Relaxed structures: amorphous SiO2/HfO2 with an oxide layer of 75% Zr and 25% W

Each slab has the added oxide between SiO2 below and HfO2 above. Learned potentials melted, quenched and relaxed it. DFT then relaxed only its middle, for up to 12 steps.

A slab (Hf24O114Si24W2Zr6), relaxed in r2SCAN:
170
Lattice="10.5 0 0 0 10.5 0 0 0 30" pbc="T T F"
O 7.487 4.775 5.424
O 4.785 4.361 5.534
O 6.222 2.207 5.697
O 2.153 3.563 5.894
O 9.976 4.324 5.858
O 9.567 6.902 5.889
Si 6.265 3.812 5.983
O 1.538 8.068 6.11
O 0.274 1.742 6.183
Si 8.825 5.439 6.187
O 9.984 9.557 6.279
O 6.051 10.086 6.256
O 8.296 1.01 6.35
Si 0.625 3.317 6.428
Si 3.409 4.463 6.417
O 2.889 5.972 6.438
O 4.306 8.141 6.513
Si 10.488 8.053 6.628
Si 6.728 1.001 6.68
Si 9.77 0.587 6.771
Si 2.859 7.511 6.878
Si 5.507 8.925 7.26
O 6.395 3.799 7.603
O 8.242 5.737 7.674
O 6.797 7.999 7.698
O 0.604 3.731 7.982
O 3.838 4.085 7.95
O 6.477 1.127 8.308
O 0.049 7.833 8.279
O 9.853 0.628 8.378
Si 7.15 6.618 8.491
O 2.609 7.785 8.462
Si 5.287 4.387 8.613
O 4.895 9.647 8.578
O 5.663 5.964 8.679
Si 1.278 8.188 9.335
Si 5.778 0.177 9.465
Si 0.398 3.369 9.512
Si 0.17 0.589 9.776
O 1.11 1.938 9.839
O 1.053 9.739 9.822
O 9.326 3.234 9.934
O 7.862 6.835 9.899
O 5.398 3.791 10.085
O 0.974 4.635 10.314
O 4.964 1.211 10.407
O 6.745 9.878 10.543
O 0.907 7.255 10.611
O 9.566 0.857 10.979
Si 5.668 2.532 11.027
O 3.294 8.28 11.147
O 7.253 2.264 11.247
Si 8.87 2.332 11.22
Si 0.612 5.86 11.273
Si 7.992 6.624 11.464
O 9.47 5.897 11.773
O 6.799 5.756 12.102
O 7.952 8.098 12.112
Si 6.912 9.335 12.072
O 4.952 2.869 12.438
Si 3.986 8.066 12.491
O 9.419 3.105 12.558
O 1.259 5.435 12.702
O 5.437 8.933 12.699
O 4.12 6.447 13.07
O 7.629 10.35 13.135
Zr 9.854 4.691 13.668
Zr 5.955 5.784 13.914
O 3.234 8.539 13.943
Si 5.143 2.402 13.967
O 6.652 1.924 14.221
O 4.248 1.119 14.378
O 8.029 5.37 14.419
Zr 2.416 6.184 14.452
O 0.213 6.66 14.507
Si 7.362 0.525 14.571
O 5.1 3.849 14.772
O 6.112 7.464 14.825
Zr 4.346 9.734 15.097
O 1.806 4.383 15.161
O 0.05 9.424 15.345
O 9.673 3.79 15.463
O 6.438 9.986 15.473
O 8.536 1.082 15.553
O 3.996 5.854 15.834
W 0.025 7.848 15.985
O 8.605 7.419 16.143
O 1.965 7.397 16.181
O 7.279 3.505 16.548
Hf 8.427 5.264 16.486
O 3.14 10.475 16.553
Hf 0.768 3.77 16.686
Zr 6.735 8.075 16.675
Si 8.116 2.087 16.778
Hf 5.211 4.274 16.847
O 10.429 5.698 16.888
O 4.692 8.451 16.914
O 6.504 5.936 16.967
O 4.135 2.419 17.151
O 1.454 1.944 17.414
O 6.971 1.29 17.623
O 9.46 2.468 17.626
Hf 3.459 7.012 17.564
O 10.461 8.083 17.794
W 3.137 1.143 17.944
O 4.057 5.212 18.211
O 1.401 4.593 18.499
O 9.038 10.357 18.528
O 8.798 5.23 18.639
O 7.077 8.434 18.789
O 1.723 10.373 18.783
O 4.647 0.239 18.851
Hf 0.011 1.073 18.863
O 5.739 3.617 18.894
Hf 0.143 6.286 18.903
O 2.047 7.332 19.079
Zr 6.208 1.704 19.324
O 4.777 7.25 19.529
O 2.912 2.173 19.603
Hf 5.114 5.281 19.979
Hf 8.598 9.162 19.977
O 7.847 2.251 20.126
O 0.015 2.617 20.126
Hf 5.167 9.11 20.104
Hf 8.719 3.993 20.236
O 10.115 7.799 20.237
Hf 1.483 8.958 20.213
Hf 1.768 3.666 20.252
O 6.802 10.27 20.647
O 0.011 5.095 20.693
O 7.005 5.131 20.739
O 3.356 9.635 20.74
O 10.424 10.331 20.671
O 3.334 4.944 20.765
O 1.656 3.787 22.346
O 5.158 3.784 22.344
O 8.653 3.785 22.343
O 5.154 9.035 22.344
O 8.655 9.034 22.347
O 1.66 9.037 22.35
O 1.656 1.064 22.542
O 5.154 1.063 22.543
O 8.655 1.061 22.54
O 1.656 6.315 22.541
O 5.156 6.312 22.538
O 8.656 6.314 22.541
Hf 3.406 5.2 22.827
Hf 6.905 5.2 22.827
Hf 10.405 5.202 22.828
Hf 3.404 10.449 22.832
Hf 6.903 10.45 22.828
Hf 10.405 10.451 22.831
Hf 1.655 2.537 23.931
Hf 5.155 2.537 23.931
Hf 8.654 2.538 23.928
Hf 1.657 7.786 23.933
Hf 5.156 7.787 23.929
Hf 8.656 7.787 23.932
O 3.406 3.832 24.302
O 6.905 3.834 24.305
O 10.402 3.834 24.302
O 3.409 9.082 24.308
O 6.903 9.083 24.303
O 10.405 9.082 24.306
O 3.403 1.39 24.357
O 6.905 1.392 24.353
O 10.405 1.392 24.355
O 3.407 6.639 24.353
O 6.906 6.641 24.353
O 10.407 6.641 24.355

A slab (Hf24O114Si24W2Zr6), relaxed in r2SCAN:
170
Lattice="10.5 0 0 0 10.5 0 0 0 30" pbc="T T F"
O 8.751 1.072 5.46
O 0.899 1.515 5.577
O 9.747 3.645 5.667
O 7.981 8.925 5.737
O 6.188 0.344 5.937
O 9.071 6.394 5.944
O 3.649 1.097 5.992
Si 9.928 2.061 6.047
Si 7.746 10.481 6.177
O 7.373 4.471 6.316
Si 8.949 4.845 6.449
Si 2.13 1.106 6.575
Si 8.864 7.868 6.619
O 10.311 8.581 6.698
Si 5.07 1.144 6.79
O 5.533 2.681 6.956
O 1.906 10.106 7.152
Si 6.373 3.944 7.467
O 9.815 1.931 7.676
O 2.064 2.247 7.708
O 8.029 0.079 7.783
O 5.334 5.141 7.807
Si 0.784 9.171 7.835
O 9.45 4.824 8.006
O 8.181 7.773 8.104
O 4.922 0.519 8.29
O 1.421 7.861 8.52
Si 9.256 0.728 8.615
O 7.304 3.575 8.76
O 10.433 10.126 8.847
O 3.167 4.187 8.957
Si 4.35 5.271 9.076
Si 2.384 2.801 9.172
O 3.718 6.763 9.156
Si 8.422 4.679 9.298
O 6.043 8.614 9.35
Si 7.389 7.656 9.464
O 3.495 9.273 9.495
Si 4.997 9.887 9.458
Si 2.678 7.896 9.568
O 7.542 6.024 9.677
O 8.706 1.22 10.025
O 1.044 3.192 10.027
O 3.135 1.72 10.112
O 5.122 4.952 10.447
O 9.273 4.257 10.612
O 8.302 8.389 10.553
O 5.19 0.29 10.806
O 2.122 7.743 11.074
Si 0.072 3.505 11.283
Si 3.969 1.213 11.411
Si 9.017 0.998 11.594
O 6.153 6.959 11.739
Si 5.527 5.44 11.91
Si 9.085 8.617 11.906
O 9.747 10.072 11.857
O 10.095 2.112 12.01
O 10.216 7.507 12.162
O 4.302 2.475 12.343
O 3.171 0.167 12.374
Si 1.283 7.79 12.437
O 7.708 1.051 12.486
O 0.729 4.135 12.626
O 6.332 4.342 12.741
O 4.142 5.558 12.815
Si 6.454 7.879 13.039
O 7.949 8.563 13.086
O 1.349 9.158 13.289
O 5.511 9.172 13.341
O 1.838 6.627 13.384
Si 2.33 10.38 13.707
Zr 5.003 3.4 13.97
Si 3.019 5.749 13.955
Zr 6.867 0.255 14.101
O 1.619 1.246 14.204
O 6.152 6.958 14.295
Zr 0.87 3.083 14.412
O 5.772 1.753 14.543
O 2.809 4.188 14.474
O 3.113 9.728 15.037
O 9.738 2.641 15.325
O 6.184 4.643 15.405
O 3.552 6.367 15.365
Zr 4.932 8.167 15.352
O 0.608 5.542 15.488
O 8.236 0.392 15.617
O 8.548 5.689 15.818
O 6.033 9.782 15.757
O 9.085 8.193 15.913
O 4.416 3.216 16.344
W 10.101 6.751 16.34
O 1.648 3.027 16.69
Zr 2.986 4.597 16.739
W 7.36 4.637 16.691
O 7.061 2.711 16.839
O 6.332 7.543 16.768
Hf 8.956 1.825 16.946
O 1.095 7.878 16.889
Hf 7.578 9.312 16.975
Zr 2.398 9.568 17.004
O 4.075 8.444 17.257
O 8.941 3.92 17.643
O 0.993 0.291 17.723
Hf 5.215 2.083 17.885
O 8.954 10.498 17.999
O 6.354 0.395 18.118
O 9.804 6.36 18.084
O 3.507 0.69 18.165
O 6.641 5.476 18.151
O 3.855 5.872 18.209
O 1.481 5.22 18.289
Hf 1.827 2.061 18.504
Hf 5.309 7.347 18.503
O 3.555 3.263 18.693
O 10.215 2.222 18.772
O 7.207 8.473 18.909
Hf 1.005 7.364 18.993
O 2.36 8.787 19.031
Hf 10.24 4.3 19.205
O 6.172 2.982 19.379
Hf 10.173 0.035 19.638
O 10.196 8.592 19.669
Hf 3.035 4.864 19.89
Hf 6.705 10.105 19.948
O 4.946 8.757 19.956
O 1.46 3.496 20.052
Hf 6.748 4.639 20.078
Hf 3.462 10.119 20.067
O 8.669 5.095 20.231
O 1.63 0.708 20.331
O 5.108 5.834 20.405
O 8.442 0.603 20.506
O 5.051 0.794 20.499
O 1.673 6.281 20.528
O 3.305 4.776 22.131
O 6.806 4.778 22.128
O 10.313 4.784 22.133
O 3.307 10.028 22.126
O 6.811 10.027 22.127
O 10.306 10.033 22.128
O 3.308 2.054 22.323
O 6.81 2.054 22.322
O 10.308 2.061 22.319
O 3.308 7.303 22.325
O 6.81 7.304 22.323
O 10.31 7.309 22.322
Hf 1.556 0.943 22.608
Hf 5.058 0.941 22.61
Hf 8.56 0.941 22.612
Hf 1.558 6.191 22.617
Hf 5.058 6.19 22.614
Hf 8.56 6.192 22.613
Hf 3.307 3.526 23.714
Hf 6.809 3.525 23.712
Hf 10.309 3.527 23.714
Hf 3.309 8.777 23.71
Hf 6.81 8.777 23.711
Hf 10.309 8.779 23.712
O 1.556 2.377 24.138
O 5.059 2.377 24.136
O 8.56 2.378 24.14
O 1.559 4.82 24.093
O 5.057 4.819 24.086
O 8.556 4.819 24.084
O 1.559 7.631 24.141
O 5.059 7.628 24.137
O 8.56 7.628 24.139
O 1.557 10.072 24.081
O 5.058 10.069 24.083
O 8.557 10.07 24.087

A slab (Hf24O114Si24W2Zr6), relaxed in r2SCAN:
170
Lattice="10.5 0 0 0 10.5 0 0 0 30" pbc="T T F"
O 8.5 3.417 5.072
O 6.526 1.433 5.59
Si 7.221 2.867 5.992
O 3.839 0.305 6.16
O 5.876 3.805 6.205
Si 9.366 3.855 6.462
Si 5.399 0.698 6.557
O 9.153 5.465 6.614
O 0.466 3.497 6.681
O 6.089 9.77 6.824
O 1.533 9.385 7.011
Si 2.679 0.043 7.308
O 8.234 2.994 7.344
O 3.312 3.668 7.305
O 7.688 7.738 7.402
O 1.906 1.447 7.54
Si 4.943 3.433 7.515
Si 1.785 3.06 7.607
O 5.182 1.82 7.747
Si 8.811 6.591 7.735
O 10.291 7.312 7.927
Si 6.584 8.789 7.992
Si 1.046 8.331 8.19
O 2.461 7.602 8.633
O 5.242 8.067 8.614
O 5.672 4.279 8.695
O 3.459 9.999 8.654
O 8.081 5.749 8.932
O 7.314 9.8 9.041
O 1.367 3.552 9.103
Si 3.756 8.474 9.186
O 0.505 9.265 9.404
Si 6.79 4.982 9.626
O 5.986 6.082 10.52
O 7.195 3.78 10.634
Si 7.744 9.883 10.598
Si 1.497 3.382 10.663
O 3.769 8.547 10.793
O 9.246 10.461 10.789
Si 0.105 9.573 10.935
O 0.448 2.24 11.14
O 3.038 3.026 11.141
O 6.656 0.368 11.199
O 7.762 8.51 11.499
O 1.316 4.594 11.726
O 10.294 8.157 11.687
Si 5.403 6.016 12.026
O 1.056 10.427 11.979
O 3.899 5.365 12.109
Si 6.948 3.548 12.217
Si 4.196 8.67 12.359
Si 0.779 1.444 12.51
O 5.344 7.526 12.6
Si 8.92 8.057 12.567
Si 6.094 0.61 12.691
O 6.033 2.265 12.659
O 8.457 3.462 12.764
W 2.848 3.953 12.835
O 6.292 4.918 12.839
O 4.721 10.172 12.76
O 1.941 2.271 13.312
O 2.922 8.197 13.26
O 8.568 6.717 13.38
O 9.984 1.502 13.569
O 7.067 0.122 13.865
O 9.194 9.009 13.908
Si 9.194 2.925 14.056
O 4.209 3.63 14.097
O 1.997 5.013 14.089
Hf 2.477 6.897 14.633
O 10.1 3.977 14.8
O 4.312 6.135 14.991
Zr 8.727 0.199 15.086
O 8.119 2.279 15.077
Si 4.799 4.624 15.293
O 0.415 6.773 15.289
Zr 8.783 7.303 15.318
O 6.268 4.143 15.806
O 6.86 7.475 15.948
O 2.811 8.374 16.054
O 2.929 0.819 16.361
O 10.149 0.947 16.41
Zr 0.255 5.037 16.37
O 8.791 9.042 16.435
O 7.212 0.536 16.587
O 3.909 4.216 16.596
Zr 7.047 2.619 16.875
O 1.169 3.073 17.029
Hf 6.842 9.078 17.024
O 9.045 5.897 17.117
W 3.013 9.716 17.147
O 4.889 9.785 17.31
Si 10.332 2.169 17.397
Zr 3.267 2.651 17.424
O 1.787 5.753 17.393
O 8.965 3.058 17.515
O 5.233 1.939 17.802
O 1.377 9.778 17.932
O 0.183 1.826 18.995
O 6.74 3.916 19.023
O 6.664 9.168 19.042
O 10.457 6.991 19.134
O 3.16 1.434 19.195
O 3.366 4.054 19.179
O 10.486 4.487 19.218
Hf 8.81 5.734 19.184
O 6.871 6.542 19.187
O 3.584 6.697 19.226
O 3.429 9.494 19.19
Hf 5.239 0.322 19.285
Hf 1.729 5.699 19.334
O 7.32 1.052 19.486
Zr 5.189 5.453 19.549
Hf 1.478 0.335 19.691
O 9.958 10.034 19.728
Si 8.63 0.372 20.246
O 5.179 1.792 20.741
Hf 6.98 2.878 20.704
Hf 10.484 3.134 20.726
Hf 3.487 8.121 20.744
Hf 6.831 8.058 20.74
Hf 10.425 8.167 20.732
Hf 3.366 2.842 20.805
O 1.688 7.105 20.909
O 8.676 7.12 20.856
O 8.921 1.746 21.078
O 1.578 1.818 21.129
O 8.609 4.305 21.056
O 5.173 6.939 21.084
O 5.14 9.56 21.135
O 5.174 4.265 21.196
O 1.692 4.354 21.177
O 1.633 9.544 21.207
O 8.212 9.682 21.272
O 3.374 3.167 22.873
O 6.87 3.171 22.876
O 10.376 3.175 22.871
O 3.375 8.419 22.864
O 6.875 8.422 22.868
O 10.375 8.424 22.872
O 3.377 0.445 23.067
O 6.877 0.45 23.061
O 10.376 0.451 23.058
O 3.375 5.693 23.06
O 6.876 5.697 23.063
O 10.374 5.701 23.07
Hf 1.622 4.582 23.355
Hf 5.125 4.578 23.354
Hf 8.626 4.585 23.357
Hf 1.625 9.833 23.35
Hf 5.127 9.832 23.351
Hf 8.627 9.833 23.351
Hf 3.376 7.166 24.448
Hf 3.376 1.916 24.457
Hf 6.876 1.915 24.456
Hf 10.377 1.917 24.453
Hf 6.876 7.169 24.451
Hf 10.376 7.171 24.457
O 1.622 3.209 24.829
O 5.121 3.211 24.833
O 8.627 3.209 24.827
O 1.628 8.461 24.823
O 5.125 8.461 24.822
O 8.625 8.463 24.825
O 1.624 0.767 24.879
O 5.128 0.769 24.878
O 8.627 0.768 24.879
O 1.628 6.02 24.881
O 5.125 6.02 24.874
O 8.623 6.021 24.885

A slab (Hf24O114Si24W2Zr6), relaxed in r2SCAN:
170
Lattice="10.5 0 0 0 10.5 0 0 0 29" pbc="T T F"
O 8.848 3.365 5.032
O 1.021 2.878 5.052
O 9.662 0.844 5.183
O 3.728 3.622 5.218
O 1.872 5.429 5.239
O 8.934 8.699 5.18
O 8.555 5.945 5.262
O 5.6 1.878 5.52
O 6.349 4.383 5.514
Si 10.038 2.383 5.572
Si 2.183 3.877 5.648
Si 7.954 4.515 5.778
O 3.03 7.819 5.867
Si 8.817 10.15 5.915
Si 5.149 3.364 5.966
Si 9.135 7.288 5.981
O 4.617 9.996 6.035
O 7.244 10.468 6.031
Si 1.817 6.752 6.194
O 0.26 7.228 6.159
Si 5.798 0.552 6.411
Si 4.233 8.568 6.701
O 5.679 7.827 6.896
O 10.024 2.492 7.2
O 2.139 3.711 7.269
O 8.223 7.359 7.34
O 8.171 4.303 7.394
O 9.385 9.998 7.416
O 4.959 3.397 7.594
O 2.187 6.271 7.706
O 5.723 0.973 7.993
Si 9.48 3.697 8.142
Si 6.803 7.678 8.065
O 0.044 4.913 8.245
O 3.749 8.803 8.215
O 1.15 9.013 8.213
Si 1.66 4.864 8.301
Si 5.245 2.318 8.724
Si 10.202 9.527 8.697
O 6.868 9.016 8.942
O 6.36 6.443 8.998
Si 2.502 8.932 9.161
O 3.871 2.102 9.494
O 8.895 3.359 9.649
O 0.063 0.272 9.723
O 9.292 8.618 9.71
O 6.351 2.776 9.773
O 2.18 4.53 9.803
O 2.792 10.243 10.008
O 2.576 7.726 10.203
Si 7.788 8.967 10.291
Si 3.308 1.127 10.623
Si 7.543 3.508 10.578
Si 6.366 6.402 10.616
O 1.877 1.774 11.041
O 7.157 5.038 10.981
O 7.583 10.369 11.021
O 4.817 6.459 11.123
Si 0.579 0.751 11.174
O 7.231 7.682 11.153
Si 2.009 4.505 11.431
Si 3.341 7.082 11.46
O 4.444 0.855 11.747
O 9.935 1.679 11.852
O 0.498 4.093 11.853
O 2.238 6.021 11.937
O 7.44 2.759 12.027
Zr 6.395 0.896 12.279
O 1.065 10.219 12.338
O 3.095 3.776 12.427
O 3.51 8.079 12.719
Si 10.447 2.888 12.799
O 6.684 9.941 13.56
O 1.177 2.339 13.725
O 9.292 3.364 13.778
O 6.099 2.073 14.038
Zr 1.896 0.319 14.07
Zr 7.413 3.632 14.242
O 6.388 5.309 14.222
Si 3.436 7.843 14.328
Zr 2.694 3.693 14.376
O 0.968 4.976 14.557
O 3.389 1.639 14.731
O 3.267 6.304 14.894
O 4.965 8.006 14.873
O 2.443 8.987 14.877
O 10.24 7.547 15.232
Hf 6.563 9.2 15.334
O 0.485 0.301 15.376
O 4.36 3.968 15.492
O 8.78 5.087 15.553
W 10.359 5.806 15.648
Zr 5.262 5.961 15.67
Hf 5.087 1.98 15.789
O 8.352 9.905 16.165
O 5.685 0.134 16.296
O 6.866 3.069 16.265
O 6.843 7.321 16.321
Zr 10.366 9.312 16.408
O 1.791 3.193 16.51
O 0.507 5.743 17.344
O 4 2.211 17.73
O 5.828 5.304 17.667
O 3.908 7.829 17.787
O 8.86 1.947 17.917
O 8.957 8.19 17.903
O 1.104 8.452 17.87
Hf 7.919 10.449 18.088
W 2.313 3.059 18.167
Hf 7.405 3.363 18.204
O 3.05 4.939 18.157
O 8.425 5.151 18.194
Hf 7.311 6.926 18.235
O 10.162 10.379 18.211
Hf 2.232 6.851 18.293
O 6.533 1.34 18.642
O 6.543 8.998 18.615
O 1.618 1.478 18.785
O 0.737 3.677 19.144
Hf 10.145 1.685 19.411
Hf 4.745 5.137 19.448
Hf 4.778 8.511 19.444
Hf 9.936 5.201 19.532
Hf 10.137 8.519 19.453
Hf 4.836 1.698 19.57
O 5.979 3.545 19.648
O 5.945 6.78 19.748
O 0.769 6.777 19.751
O 3.982 10.371 19.904
O 3.457 3.287 19.987
O 8.834 3.361 20.002
O 3.411 6.867 20.027
O 8.741 6.944 20.011
O 8.784 10.396 20.029
O 9.96 1.626 21.632
O 9.961 5.121 21.636
O 9.961 8.627 21.634
O 4.713 1.629 21.652
O 4.711 5.128 21.651
O 4.714 8.623 21.651
O 2.185 1.625 21.839
O 7.432 1.622 21.836
O 2.187 5.122 21.842
O 7.432 5.124 21.829
O 2.188 8.627 21.841
O 7.433 8.622 21.826
Hf 3.303 3.373 22.137
Hf 8.55 3.374 22.114
Hf 3.304 6.875 22.135
Hf 8.551 6.873 22.114
Hf 3.302 10.376 22.134
Hf 8.549 10.373 22.113
Hf 0.709 1.623 23.222
Hf 5.968 1.621 23.233
Hf 0.713 5.12 23.224
Hf 5.968 5.123 23.231
Hf 0.712 8.624 23.222
Hf 5.97 8.62 23.229
O 4.674 3.377 23.611
O 7.117 3.374 23.647
O 9.918 3.373 23.589
O 4.673 6.875 23.61
O 7.117 6.873 23.645
O 9.919 6.874 23.588
O 4.673 10.376 23.606
O 7.116 10.367 23.647
O 9.917 10.379 23.588
O 1.86 3.371 23.659
O 1.859 6.873 23.651
O 1.858 10.374 23.655

A slab (Hf24O114Si24W2Zr6), relaxed in r2SCAN:
170
Lattice="10.5 0 0 0 10.5 0 0 0 30" pbc="T T F"
O 0.058 4.29 5.359
O 0.013 8.662 5.351
O 8.322 10.027 5.429
O 9.067 2.102 5.467
O 1.52 6.485 5.601
O 8.272 7.332 5.624
O 6.614 1.457 5.748
O 2.605 4.09 5.723
O 2.578 8.879 5.69
O 8.034 4.657 5.821
Si 9.26 3.594 6.027
Si 9.034 8.709 6
Si 8.101 0.973 6.103
Si 1.323 4.971 6.098
Si 1.286 8.006 6.079
O 4.821 10.1 6.114
O 4.25 2.17 6.207
O 4.728 7.453 6.245
O 4.949 4.838 6.546
Si 3.943 8.838 6.54
Si 5.319 1.043 6.604
Si 3.852 3.66 6.636
Si 8.076 6.075 6.628
Si 5.199 6.271 7.25
O 6.773 6.34 7.512
O 9.481 3.463 7.644
O 9.126 8.83 7.624
O 8.233 0.871 7.726
O 1.112 4.947 7.726
O 9.29 6.03 7.709
O 1.049 8.034 7.691
O 3.565 8.89 8.119
O 5.707 0.946 8.194
O 3.523 3.583 8.196
Si 10.117 4.784 8.348
Si 10.39 8.672 8.627
O 4.507 6.543 8.698
Si 7.152 0.854 8.945
O 1.491 1.993 8.973
O 0.304 10.178 8.985
Si 3.912 7.911 9.339
O 7.353 9.759 9.427
Si 2.629 3.106 9.487
Si 0.927 0.813 9.92
O 9.728 4.886 9.908
O 9.682 8.047 9.926
O 7.684 1.666 10.248
O 5.129 8.47 10.211
O 2.634 7.979 10.331
O 1.823 4.201 10.405
Si 8.334 8.897 10.385
O 3.669 2.468 10.564
O 2.105 0.092 10.772
O 7.476 7.539 10.823
O 10.296 1.498 10.855
Si 8.803 1.098 11.341
Zr 8.635 5.584 11.432
Si 6.014 7.967 11.44
Si 2.366 9.147 11.461
O 8.819 9.977 11.473
O 6.745 4.993 11.625
O 3.696 5.159 11.8
O 5.211 0.87 11.855
Si 2.127 4.818 11.911
Si 4.167 2.08 12.046
O 1.243 6.135 12.197
O 1.016 8.726 12.211
O 6.353 9.231 12.347
O 5.358 6.938 12.427
O 3.638 9.28 12.458
O 9.384 7.035 12.571
O 8.566 1.697 12.809
O 4.999 3.256 12.813
O 9.221 4.187 12.786
Si 5.04 10.066 12.778
W 5.292 5.113 12.897
Si 0.427 7.363 12.879
O 3.083 1.522 13.116
O 1.812 3.837 13.191
W 9.11 2.972 14.122
O 6.527 5.034 14.256
O 4.083 5.636 14.303
O 5.203 10.206 14.359
O 0.626 7.645 14.458
Zr 2.199 2.489 14.606
O 0.033 1.837 14.682
O 7.591 2.772 15.008
O 9.624 4.296 15.372
O 3.61 3.489 15.672
O 3.278 0.819 15.917
Hf 7.018 4.53 16.143
Zr 4.573 9.675 16.074
Zr 3.541 5.519 16.186
Hf 1.366 7.938 16.206
O 3.394 7.953 16.153
O 1.51 5.851 16.358
O 8.039 6.234 16.573
O 8.551 0.601 16.687
O 1.301 2.706 16.695
O 6.456 8.736 16.698
Zr 10.451 1.03 16.77
O 5.502 5.796 16.814
O 0.852 9.808 16.859
Hf 9.88 5.462 17.044
Hf 4.145 2.151 17.206
O 5.457 0.572 17.35
O 5.898 3.248 17.405
O 10.448 7.389 17.608
O 8.345 4.026 17.77
Hf 7.251 10.228 17.905
Zr 6.521 7.134 18.022
O 3.254 4.488 18.196
Hf 1.597 3.238 18.649
O 3.026 1.835 18.745
O 10.478 1.812 18.74
O 0.122 4.752 18.82
O 2.468 8.456 18.923
O 9.133 9.61 18.996
Hf 7.098 3.136 19.073
O 8.053 6.558 19.187
O 5.839 8.909 19.175
O 7.563 1.243 19.255
O 4.961 6.52 19.314
Hf 0.457 8.478 19.284
Hf 9.59 0.703 20.13
Hf 3.966 4.98 20.145
Hf 4.022 8.233 20.089
O 5.514 3.615 20.303
Hf 9.31 5.542 20.28
O 0.753 10.087 20.536
O 2.277 3.823 20.576
O 0.212 7.069 20.601
O 8.057 3.842 20.722
O 3.017 6.638 21.036
O 8.336 1.126 21.652
O 0.35 1.728 21.735
O 3.418 9.414 21.718
O 0.102 4.894 21.935
O 8.376 6.009 21.994
O 8.549 8.84 22.05
O 4.96 5.223 22.11
O 5.864 8.597 22.191
Hf 1.753 0.047 22.391
Hf 1.467 3.392 22.356
Hf 6.451 3.705 22.377
O 5.757 1.783 22.532
Hf 6.893 10.443 22.459
Hf 1.359 6.654 22.613
O 0.901 8.623 22.728
O 2.78 1.943 22.883
Hf 7.031 7.127 23.139
Hf 9.451 1.628 23.302
O 8.085 3.123 23.423
O 2.395 4.849 23.362
Hf 9.24 4.936 23.519
Hf 4.239 8.763 23.594
O 6.961 5.199 23.825
O 2.943 7.176 23.82
Hf 9.624 8.907 23.76
O 0.272 0.178 23.912
O 0.047 3.316 23.944
Hf 4.249 5.436 23.925
O 8.273 0.085 23.967
Hf 4.366 1.533 23.965
O 10.323 6.596 24.005
O 3.044 10.325 24.124
O 5.557 10.344 24.085
O 4.697 3.483 24.439
O 5.328 7.149 24.358
O 8.09 7.884 24.532
